Relaxed structures: Fd-3m YPt2(100) on I-42d MgSiAs2(101)

5 cells of YPt2(100) on 4 of MgSiAs2(101), with [031] along [010]; the film is strained by +1.0% and −2.2% in the plane and +0.9% along its normal. The learned potential PET-MAD placed the film on the substrate, for up to three pairs of terminations. DFT then relaxed up to 6 Å on each side of the interface, with the rest of the substrate held and the rest of the film rigid, and the same atoms of each slab alone.

The interface (80 As, 40 Mg, 70 Pt, 40 Si and 35 Y atoms), relaxed in r2SCAN+rVV10:
265
Lattice="11.8016 0 0 0 12.1927 0 0 0 51.84" pbc="T T F"
As 3.879 5.137 6.682
As 9.779 5.137 6.682
Mg 3.267 7.622 7.5
Mg 9.168 7.622 7.5
As 4.473 9.982 7.679
As 10.374 9.982 7.679
Mg 0.896 1.239 7.769
Mg 6.797 1.239 7.769
As 1.822 3.892 7.807
As 7.723 3.892 7.807
Si 5.691 5.374 8.331
Si 11.592 5.374 8.331
Si 2.836 11.668 8.271
Si 8.737 11.668 8.271
As 1.031 7.398 8.816
As 6.932 7.398 8.816
As 4.349 1.261 8.992
As 10.25 1.261 8.992
Si 5.776 9.337 9.578
Si 11.677 9.337 9.578
Si 3.106 3.167 9.722
Si 9.007 3.167 9.722
As 1.506 10.967 10.153
As 7.407 10.967 10.153
As 4.457 4.982 10.277
As 10.358 4.982 10.277
Mg 2.785 6.966 10.888
Mg 8.686 6.966 10.888
Mg 0.028 0.725 11.033
Mg 5.929 0.725 11.033
As 1.72 2.644 11.581
As 7.621 2.644 11.581
As 4.617 8.751 11.59
As 10.518 8.751 11.59
Mg 0 4.532 12.273
Mg 5.901 4.532 12.273
Mg 2.95 10.628 12.273
Mg 8.851 10.628 12.273
As 4.426 0.419 13.104
As 10.326 0.419 13.104
As 1.475 6.516 13.104
As 7.376 6.516 13.104
Si 2.95 2.197 13.564
Si 8.851 2.197 13.564
Si 0 8.294 13.564
Si 5.901 8.294 13.564
As 4.213 4.079 14.209
As 10.114 4.079 14.209
As 1.262 10.175 14.209
As 7.163 10.175 14.209
Si 2.95 5.96 14.855
Si 8.851 5.96 14.855
Si 0 12.056 14.855
Si 5.901 12.056 14.855
As 1.475 1.641 15.314
As 7.376 1.641 15.314
As 4.426 7.738 15.314
As 10.326 7.738 15.314
Mg 0 3.625 16.146
Mg 5.901 3.625 16.146
Mg 2.95 9.722 16.146
Mg 8.851 9.722 16.146
As 1.688 5.507 16.791
As 7.589 5.507 16.791
As 4.638 11.603 16.791
As 10.539 11.603 16.791
Mg 2.95 1.291 17.436
Mg 8.851 1.291 17.436
Mg 0 7.388 17.436
Mg 5.901 7.388 17.436
As 4.426 3.275 18.268
As 10.326 3.275 18.268
As 1.475 9.372 18.268
As 7.376 9.372 18.268
Si 2.95 5.053 18.727
Si 8.851 5.053 18.727
Si 0 11.15 18.727
Si 5.901 11.15 18.727
As 1.262 0.838 19.373
As 7.163 0.838 19.373
As 4.213 6.934 19.373
As 10.114 6.934 19.373
Si 0 2.719 20.018
Si 5.901 2.719 20.018
Si 2.95 8.815 20.018
Si 8.851 8.815 20.018
As 1.475 4.497 20.478
As 7.376 4.497 20.478
As 4.426 10.594 20.478
As 10.326 10.594 20.478
Mg 2.95 0.385 21.309
Mg 8.851 0.385 21.309
Mg 0 6.481 21.309
Mg 5.901 6.481 21.309
As 4.638 2.266 21.955
As 10.539 2.266 21.955
As 1.688 8.362 21.955
As 7.589 8.362 21.955
Mg 2.95 4.147 22.6
Mg 8.851 4.147 22.6
Mg 0 10.243 22.6
Mg 5.901 10.243 22.6
As 1.475 0.035 23.432
As 7.376 0.035 23.432
As 4.426 6.131 23.432
As 10.326 6.131 23.432
Si 0 1.813 23.891
Si 5.901 1.813 23.891
Si 2.95 7.909 23.891
Si 8.851 7.909 23.891
As 1.262 3.694 24.537
As 7.163 3.694 24.537
As 4.213 9.79 24.537
As 10.114 9.79 24.537
Si 0 5.575 25.182
Si 5.901 5.575 25.182
Si 2.95 11.671 25.182
Si 8.851 11.671 25.182
As 4.426 1.257 25.641
As 10.326 1.257 25.641
As 1.475 7.353 25.641
As 7.376 7.353 25.641
Mg 2.95 3.241 26.473
Mg 8.851 3.241 26.473
Mg 0 9.337 26.473
Mg 5.901 9.337 26.473
As 4.628 5.169 27.13
As 10.519 5.171 27.086
As 1.694 11.236 27.115
As 7.581 11.228 27.152
Mg 5.786 0.806 27.818
Mg 2.865 6.966 27.843
Mg 11.679 0.767 27.889
Mg 8.784 6.965 27.878
As 1.379 2.83 28.438
As 7.208 2.84 28.437
As 4.45 8.927 28.525
As 10.294 9.012 28.53
Si 11.75 4.603 28.993
Si 5.923 4.687 29.045
Si 3.045 10.741 28.963
Si 8.799 10.707 29.111
As 4.152 0.487 29.898
As 1.166 6.439 29.905
As 10.032 0.39 29.99
As 7.225 6.464 29.96
Si 8.694 2.392 30.149
Si 2.85 2.531 30.223
Si 11.623 8.403 30.363
As 10.004 4.329 30.508
Si 5.633 8.177 30.463
As 1.573 10.023 30.615
As 4.346 4.314 30.79
As 7.311 9.873 30.855
Mg 3.441 6.942 31.676
Mg 5.715 11.687 31.803
As 1.313 2.445 31.97
Mg 10.376 6.647 32.021
Mg 0.848 11.944 32.066
Pt 1.134 5.658 32.33
As 8.12 1.935 32.425
Pt 8.114 8.075 32.437
Pt 5.598 3.106 32.481
Pt 3.181 10.381 32.536
Pt 10.269 0.633 32.565
Y 6.269 5.919 32.861
Y 10.707 3.541 33.175
Y 1.011 8.529 33.186
Y 3.569 1.212 33.278
Y 8.553 10.83 33.34
Pt 6.493 0.993 33.997
Pt 4.314 8.322 33.991
Pt 1.794 3.651 34.14
Pt 8.938 6.032 34.16
Pt 11.385 10.863 34.2
Pt 7.71 3.552 34.254
Pt 2.967 5.983 34.274
Pt 10.088 8.377 34.29
Pt 5.202 10.796 34.273
Pt 0.514 1.112 34.396
Y 4.788 3.709 35.124
Y 7.049 8.406 35.133
Y 0.084 6.014 35.201
Y 2.424 10.918 35.229
Y 9.456 1.23 35.312
Pt 2.567 1.775 35.993
Pt 9.64 4.199 36.007
Pt 4.893 6.606 36
Pt 7.246 11.413 35.967
Pt 2.619 7.926 36.143
Pt 0.175 9.032 36.055
Pt 4.966 0.59 36.177
Pt 7.254 5.372 36.177
Pt 9.65 10.284 36.208
Pt 0.253 3.037 36.268
Y 7.106 2.445 37.121
Y 2.479 4.852 37.117
Y 9.521 7.303 37.087
Y 4.826 9.736 37.125
Y 0.09 12.173 37.1
Pt 4.214 2.428 38.027
Pt 10.114 2.429 38.023
Pt 5.393 4.867 38.023
Pt 11.295 4.866 38.027
Pt 0.672 7.306 38.023
Pt 6.575 7.305 38.027
Pt 1.854 9.743 38.027
Pt 7.753 9.744 38.023
Pt 3.033 12.183 38.023
Pt 8.935 12.182 38.027
Y 1.263 2.428 38.976
Y 8.344 4.866 38.976
Y 3.623 7.305 38.976
Y 10.704 9.743 38.976
Y 5.984 12.182 38.976
Pt 10.708 0.6 39.947
Pt 5.987 3.039 39.947
Pt 1.266 5.477 39.947
Pt 8.347 7.916 39.947
Pt 3.627 10.354 39.947
Pt 8.348 1.818 39.952
Pt 3.628 4.257 39.952
Pt 10.709 6.695 39.952
Pt 5.988 9.134 39.952
Pt 1.267 11.572 39.952
Y 3.578 1.136 40.872
Y 10.659 3.575 40.872
Y 5.938 6.014 40.872
Y 1.218 8.452 40.872
Y 8.299 10.891 40.872
Pt 6.5 1.13 41.788
Pt 1.78 3.568 41.788
Pt 8.861 6.007 41.788
Pt 4.14 8.445 41.788
Pt 11.221 10.884 41.788
Pt 0.662 1.12 41.96
Pt 7.743 3.559 41.96
Pt 3.023 5.997 41.96
Pt 10.104 8.436 41.96
Pt 5.383 10.874 41.96
Y 9.425 1.097 42.671
Y 4.705 3.536 42.671
Y 11.786 5.974 42.671
Y 7.065 8.413 42.671
Y 2.344 10.851 42.671
Pt 4.684 0.663 43.702
Pt 11.765 3.102 43.702
Pt 7.045 5.54 43.702
Pt 2.324 7.979 43.702
Pt 9.405 10.417 43.702
Pt 2.454 1.946 43.851
Pt 9.534 4.385 43.851
Pt 4.814 6.823 43.851
Pt 0.093 9.262 43.851
Pt 7.174 11.7 43.851
Y 7.052 2.351 44.691
Y 2.331 4.79 44.691
Y 9.412 7.228 44.691
Y 4.692 9.667 44.691
Y 11.773 12.105 44.691
Pt 9.804 1.974 45.167
Pt 5.083 4.413 45.167
Pt 0.362 6.851 45.167
Pt 7.443 9.29 45.167
Pt 2.723 11.728 45.167

The strained slab of Fd-3m YPt2(100) alone (70 Pt and 35 Y atoms), relaxed in r2SCAN+rVV10:
105
Lattice="11.8016 0 0 0 12.1927 0 0 0 25.6" pbc="T T F"
Pt 10.226 0.779 6.608
Pt 5.506 3.217 6.608
Pt 0.785 5.656 6.608
Pt 7.866 8.094 6.608
Pt 3.146 10.533 6.608
Y 3.506 1.232 7.109
Y 10.587 3.67 7.109
Y 5.866 6.109 7.109
Y 1.145 8.547 7.109
Y 8.226 10.986 7.109
Pt 6.663 1.18 7.978
Pt 1.942 3.619 7.978
Pt 9.024 6.057 7.978
Pt 4.303 8.496 7.978
Pt 11.384 10.934 7.978
Pt 0.655 1.109 8.056
Pt 7.736 3.548 8.056
Pt 3.015 5.986 8.056
Pt 10.097 8.425 8.056
Pt 5.376 10.863 8.056
Y 9.413 1.253 9.085
Y 4.693 3.692 9.085
Y 11.774 6.131 9.085
Y 7.053 8.569 9.085
Y 2.333 11.008 9.085
Pt 4.777 0.655 9.843
Pt 0.057 3.093 9.843
Pt 7.138 5.532 9.843
Pt 2.417 7.97 9.843
Pt 9.498 10.409 9.843
Pt 2.377 1.845 9.962
Pt 9.459 4.284 9.962
Pt 4.738 6.722 9.962
Pt 0.017 9.161 9.962
Pt 7.098 11.599 9.962
Y 0.038 0.034 10.949
Y 7.119 2.473 10.949
Y 2.398 4.911 10.949
Y 9.479 7.35 10.949
Y 4.759 9.788 10.949
Pt 3.047 0.008 11.847
Pt 8.949 0.007 11.85
Pt 4.229 2.446 11.85
Pt 10.128 2.447 11.847
Pt 5.407 4.885 11.847
Pt 11.31 4.884 11.85
Pt 0.687 7.324 11.847
Pt 6.589 7.323 11.85
Pt 1.868 9.761 11.85
Pt 7.768 9.762 11.847
Y 5.998 0.007 12.799
Y 1.278 2.446 12.799
Y 8.358 4.884 12.799
Y 3.638 7.323 12.799
Y 10.719 9.761 12.799
Pt 10.722 0.618 13.77
Pt 8.363 1.836 13.775
Pt 6.002 3.057 13.77
Pt 3.642 4.274 13.775
Pt 1.281 5.495 13.77
Pt 10.723 6.713 13.775
Pt 8.362 7.934 13.77
Pt 6.002 9.152 13.775
Pt 3.641 10.372 13.77
Pt 1.282 11.59 13.775
Y 3.592 1.154 14.695
Y 10.673 3.593 14.695
Y 5.953 6.031 14.695
Y 1.232 8.47 14.695
Y 8.313 10.909 14.695
Pt 6.515 1.147 15.611
Pt 1.794 3.586 15.611
Pt 8.875 6.025 15.611
Pt 4.154 8.463 15.611
Pt 11.235 10.902 15.611
Pt 0.677 1.138 15.783
Pt 7.758 3.576 15.783
Pt 3.037 6.015 15.783
Pt 10.118 8.454 15.783
Pt 5.397 10.892 15.783
Y 9.44 1.115 16.494
Y 4.719 3.553 16.494
Y 11.8 5.992 16.494
Y 7.079 8.431 16.494
Y 2.359 10.869 16.494
Pt 4.699 0.681 17.525
Pt 11.78 3.119 17.525
Pt 7.059 5.558 17.525
Pt 2.338 7.997 17.525
Pt 9.419 10.435 17.525
Pt 2.468 1.964 17.674
Pt 9.549 4.402 17.674
Pt 4.828 6.841 17.674
Pt 0.108 9.28 17.674
Pt 7.189 11.718 17.674
Y 7.066 2.369 18.514
Y 2.346 4.808 18.514
Y 9.427 7.246 18.514
Y 4.706 9.685 18.514
Y 11.787 12.123 18.514
Pt 9.818 1.992 18.991
Pt 5.097 4.431 18.991
Pt 0.377 6.869 18.991
Pt 7.458 9.308 18.991
Pt 2.737 11.746 18.991

The interface (80 As, 40 Mg, 70 Pt, 40 Si and 35 Y atoms), relaxed in r2SCAN+rVV10:
265
Lattice="11.8016 0 0 0 12.1927 0 0 0 51.84" pbc="T T F"
As 3.879 5.137 6.667
As 9.779 5.137 6.667
Mg 3.267 7.622 7.486
Mg 9.168 7.622 7.486
As 4.473 9.982 7.664
As 10.374 9.982 7.664
Mg 0.896 1.239 7.754
Mg 6.797 1.239 7.754
As 1.822 3.892 7.793
As 7.723 3.892 7.793
Si 5.691 5.374 8.317
Si 11.592 5.374 8.317
Si 2.836 11.668 8.256
Si 8.737 11.668 8.256
As 1.031 7.398 8.801
As 6.932 7.398 8.801
As 4.349 1.261 8.978
As 10.25 1.261 8.978
Si 5.776 9.337 9.563
Si 11.677 9.337 9.563
Si 3.106 3.167 9.708
Si 9.007 3.167 9.708
As 1.506 10.967 10.139
As 7.407 10.967 10.139
As 4.457 4.982 10.263
As 10.358 4.982 10.263
Mg 2.785 6.966 10.874
Mg 8.686 6.966 10.874
Mg 0.028 0.725 11.018
Mg 5.929 0.725 11.018
As 1.72 2.644 11.566
As 7.621 2.644 11.566
As 4.617 8.751 11.575
As 10.518 8.751 11.575
Mg 0 4.532 12.258
Mg 5.901 4.532 12.258
Mg 2.95 10.628 12.258
Mg 8.851 10.628 12.258
As 4.426 0.419 13.09
As 10.326 0.419 13.09
As 1.475 6.516 13.09
As 7.376 6.516 13.09
Si 2.95 2.197 13.549
Si 8.851 2.197 13.549
Si 0 8.294 13.549
Si 5.901 8.294 13.549
As 4.213 4.079 14.195
As 10.114 4.079 14.195
As 1.262 10.175 14.195
As 7.163 10.175 14.195
Si 2.95 5.96 14.84
Si 8.851 5.96 14.84
Si 0 12.056 14.84
Si 5.901 12.056 14.84
As 1.475 1.641 15.299
As 7.376 1.641 15.299
As 4.426 7.738 15.299
As 10.326 7.738 15.299
Mg 0 3.625 16.131
Mg 5.901 3.625 16.131
Mg 2.95 9.722 16.131
Mg 8.851 9.722 16.131
As 1.688 5.507 16.776
As 7.589 5.507 16.776
As 4.638 11.603 16.776
As 10.539 11.603 16.776
Mg 2.95 1.291 17.422
Mg 8.851 1.291 17.422
Mg 0 7.388 17.422
Mg 5.901 7.388 17.422
As 4.426 3.275 18.254
As 10.326 3.275 18.254
As 1.475 9.372 18.254
As 7.376 9.372 18.254
Si 2.95 5.053 18.713
Si 8.851 5.053 18.713
Si 0 11.15 18.713
Si 5.901 11.15 18.713
As 1.262 0.838 19.358
As 7.163 0.838 19.358
As 4.213 6.934 19.358
As 10.114 6.934 19.358
Si 0 2.719 20.004
Si 5.901 2.719 20.004
Si 2.95 8.815 20.004
Si 8.851 8.815 20.004
As 1.475 4.497 20.463
As 7.376 4.497 20.463
As 4.426 10.594 20.463
As 10.326 10.594 20.463
Mg 2.95 0.385 21.295
Mg 8.851 0.385 21.295
Mg 0 6.481 21.295
Mg 5.901 6.481 21.295
As 4.638 2.266 21.94
As 10.539 2.266 21.94
As 1.688 8.362 21.94
As 7.589 8.362 21.94
Mg 2.95 4.147 22.586
Mg 8.851 4.147 22.586
Mg 0 10.243 22.586
Mg 5.901 10.243 22.586
As 1.475 0.035 23.417
As 7.376 0.035 23.417
As 4.426 6.131 23.417
As 10.326 6.131 23.417
Si 0 1.813 23.877
Si 5.901 1.813 23.877
Si 2.95 7.909 23.877
Si 8.851 7.909 23.877
As 1.262 3.694 24.522
As 7.163 3.694 24.522
As 4.213 9.79 24.522
As 10.114 9.79 24.522
Si 0 5.575 25.168
Si 5.901 5.575 25.168
Si 2.95 11.671 25.168
Si 8.851 11.671 25.168
As 4.426 1.257 25.627
As 10.326 1.257 25.627
As 1.475 7.353 25.627
As 7.376 7.353 25.627
Mg 2.95 3.241 26.458
Mg 8.851 3.241 26.458
Mg 0 9.337 26.458
Mg 5.901 9.337 26.458
As 10.484 5.193 27.032
As 4.653 5.151 27.14
As 1.713 11.21 27.103
As 7.534 11.263 27.087
Mg 11.735 0.779 27.782
Mg 5.772 0.851 27.826
Mg 2.996 7.08 27.779
Mg 8.657 6.889 27.907
As 1.324 2.912 28.378
As 10.199 8.927 28.411
As 7.288 2.833 28.515
As 4.53 8.983 28.755
Si 11.756 4.758 28.929
Si 2.949 10.663 29.019
Si 8.781 10.697 28.988
Si 5.927 4.666 29.086
As 1.232 6.6 29.645
As 10.083 0.351 29.784
As 4.065 0.433 29.854
As 6.993 6.606 30.046
Si 2.842 2.481 30.085
Si 8.882 2.417 30.17
Si 11.577 8.409 30.258
As 9.97 4.537 30.399
As 1.364 10.154 30.635
As 4.473 4.009 30.824
As 7.453 9.928 30.815
Si 5.48 8.461 30.942
Mg 9.384 7.314 31.61
Mg 5.978 11.901 31.571
Mg 0.161 0.013 31.653
Mg 2.322 5.315 31.653
As 1.196 2.57 31.791
As 8.367 1.814 32.4
Y 6.154 5.813 32.714
Y 3.668 1.447 32.865
Y 1.384 8.536 32.945
Y 9.011 11.007 32.909
Y 10.67 3.746 33.014
Pt 4.665 8.315 33.16
Pt 6.348 1.256 33.71
Pt 1.995 3.78 33.879
Pt 9.011 6.153 33.925
Pt 10.182 8.485 33.921
Pt 5.223 10.866 33.918
Pt 0.697 1.216 33.966
Pt 7.656 3.629 33.984
Pt 2.981 6.179 33.978
Pt 11.581 10.978 33.972
Y 7.199 8.545 34.669
Y 2.617 11.106 34.93
Y 9.684 1.297 35.013
Y 4.888 3.695 35.013
Y 0.194 6.151 34.999
Pt 7.389 11.528 35.495
Pt 4.995 6.833 35.609
Pt 2.808 8.306 35.598
Pt 2.636 1.861 35.725
Pt 9.659 4.264 35.742
Pt 7.279 5.484 35.843
Pt 0.256 9.07 35.764
Pt 5.047 0.627 35.885
Pt 0.288 3.133 35.88
Pt 9.762 10.392 35.865
Y 0.233 0.05 36.817
Y 7.28 2.514 36.833
Y 2.561 4.96 36.816
Y 9.566 7.43 36.763
Y 4.991 9.839 36.8
Pt 3.167 0.085 37.726
Pt 8.998 0.111 37.652
Pt 4.312 2.517 37.724
Pt 10.246 2.54 37.747
Pt 5.45 5.017 37.707
Pt 11.369 4.994 37.707
Pt 0.938 7.348 37.666
Pt 6.689 7.42 37.657
Pt 1.958 9.84 37.701
Pt 7.861 9.881 37.697
Y 6.103 0.079 38.652
Y 1.383 2.517 38.652
Y 8.464 4.956 38.652
Y 3.743 7.394 38.652
Y 10.824 9.833 38.652
Pt 10.827 0.69 39.622
Pt 8.468 1.908 39.627
Pt 6.107 3.129 39.622
Pt 3.747 4.346 39.627
Pt 1.386 5.567 39.622
Pt 10.828 6.785 39.627
Pt 8.467 8.006 39.622
Pt 6.107 9.223 39.627
Pt 3.746 10.444 39.622
Pt 1.387 11.662 39.627
Y 3.745 1.302 40.581
Y 10.826 3.74 40.581
Y 6.105 6.179 40.581
Y 1.384 8.618 40.581
Y 8.465 11.056 40.581
Pt 0.8 1.293 41.515
Pt 6.686 1.311 41.515
Pt 1.965 3.75 41.515
Pt 7.881 3.731 41.515
Pt 3.161 6.17 41.515
Pt 9.046 6.188 41.515
Pt 4.325 8.627 41.515
Pt 10.242 8.608 41.515
Pt 5.521 11.047 41.515
Pt 11.406 11.065 41.515
Y 9.641 1.3 42.546
Y 4.921 3.739 42.546
Y 0.2 6.178 42.546
Y 7.281 8.616 42.546
Y 2.56 11.055 42.546
Pt 4.9 0.674 43.37
Pt 2.578 1.931 43.38
Pt 0.179 3.113 43.37
Pt 9.659 4.37 43.38
Pt 7.26 5.551 43.37
Pt 4.938 6.808 43.38
Pt 2.539 7.99 43.37
Pt 0.217 9.247 43.38
Pt 9.62 10.429 43.37
Pt 7.298 11.685 43.38
Y 0.196 0.077 44.675
Y 7.277 2.516 44.675
Y 2.556 4.954 44.675
Y 9.637 7.393 44.675
Y 4.917 9.831 44.675
Pt 3.085 0.018 45.192
Pt 9.112 0.118 45.208
Pt 10.165 2.457 45.192
Pt 4.392 2.556 45.208
Pt 5.445 4.895 45.192
Pt 11.473 4.995 45.208
Pt 0.724 7.334 45.192
Pt 6.752 7.433 45.208
Pt 7.805 9.772 45.192
Pt 2.031 9.872 45.208

The strained slab of Fd-3m YPt2(100) alone (70 Pt and 35 Y atoms), relaxed in r2SCAN+rVV10:
105
Lattice="11.8016 0 0 0 12.1927 0 0 0 25.6" pbc="T T F"
Y 9.328 0.147 6.733
Y 4.026 2.691 6.731
Y 11.597 5.006 6.751
Y 6.482 7.67 6.763
Y 2.146 9.847 6.779
Pt 0.64 0.075 7.584
Pt 1.345 2.533 7.576
Pt 7.762 2.482 7.591
Pt 8.716 4.883 7.598
Pt 2.836 5.031 7.558
Pt 3.821 7.382 7.574
Pt 10.139 7.389 7.599
Pt 10.857 9.861 7.587
Pt 5.094 9.988 7.574
Pt 6.528 12.128 7.551
Y 5.742 4.946 8.569
Y 8.105 9.928 8.616
Y 3.365 0.051 8.659
Y 10.421 2.598 8.682
Y 0.976 7.397 8.699
Pt 5.565 1.997 9.131
Pt 7.96 6.958 9.182
Pt 0.9 4.514 9.387
Pt 3.236 9.313 9.398
Pt 10.389 11.874 9.354
Pt 3.185 3.141 9.538
Pt 5.585 8.091 9.545
Pt 7.915 0.777 9.649
Pt 10.258 5.632 9.638
Pt 0.817 10.416 9.555
Y 0.995 1.306 10.491
Y 8.058 3.756 10.509
Y 3.391 6.179 10.499
Y 10.407 8.625 10.495
Y 5.736 11.059 10.512
Pt 5.15 3.73 11.339
Pt 6.358 6.173 11.337
Pt 4.014 1.298 11.369
Pt 9.841 1.3 11.449
Pt 11.077 3.738 11.416
Pt 0.399 6.181 11.444
Pt 1.624 8.624 11.438
Pt 7.499 8.605 11.387
Pt 8.732 11.045 11.383
Pt 2.746 11.073 11.397
Y 6.908 1.312 12.348
Y 2.188 3.751 12.348
Y 9.268 6.19 12.348
Y 4.548 8.628 12.348
Y 11.629 11.067 12.348
Pt 2.192 0.703 13.324
Pt 11.632 1.924 13.319
Pt 9.273 3.141 13.324
Pt 6.911 4.362 13.319
Pt 4.552 5.58 13.324
Pt 2.191 6.801 13.319
Pt 11.633 8.018 13.324
Pt 9.272 9.239 13.319
Pt 6.912 10.457 13.324
Pt 4.551 11.678 13.319
Y 9.27 0.097 14.277
Y 4.549 2.535 14.277
Y 11.63 4.974 14.277
Y 6.91 7.413 14.277
Y 2.189 9.851 14.277
Pt 0.409 0.106 15.211
Pt 6.326 0.088 15.212
Pt 1.605 2.526 15.212
Pt 7.49 2.545 15.211
Pt 2.77 4.983 15.211
Pt 8.686 4.965 15.212
Pt 3.965 7.403 15.212
Pt 9.851 7.422 15.211
Pt 11.046 9.842 15.212
Pt 5.13 9.86 15.211
Y 3.365 0.095 16.243
Y 10.446 2.534 16.243
Y 5.725 4.973 16.243
Y 1.005 7.411 16.243
Y 8.086 9.85 16.243
Pt 8.103 0.726 17.076
Pt 5.705 1.908 17.067
Pt 3.382 3.165 17.076
Pt 0.984 4.346 17.067
Pt 10.463 5.603 17.076
Pt 8.065 6.785 17.067
Pt 5.743 8.042 17.076
Pt 3.344 9.223 17.067
Pt 1.022 10.48 17.076
Pt 10.425 11.662 17.067
Y 1.001 1.311 18.371
Y 8.082 3.749 18.371
Y 3.361 6.188 18.371
Y 10.442 8.626 18.371
Y 5.721 11.065 18.371
Pt 3.889 1.252 18.889
Pt 9.917 1.351 18.905
Pt 10.97 3.69 18.889
Pt 5.196 3.79 18.905
Pt 6.25 6.129 18.889
Pt 0.476 6.228 18.905
Pt 1.529 8.567 18.889
Pt 7.557 8.667 18.905
Pt 8.61 11.006 18.889
Pt 2.836 11.105 18.905
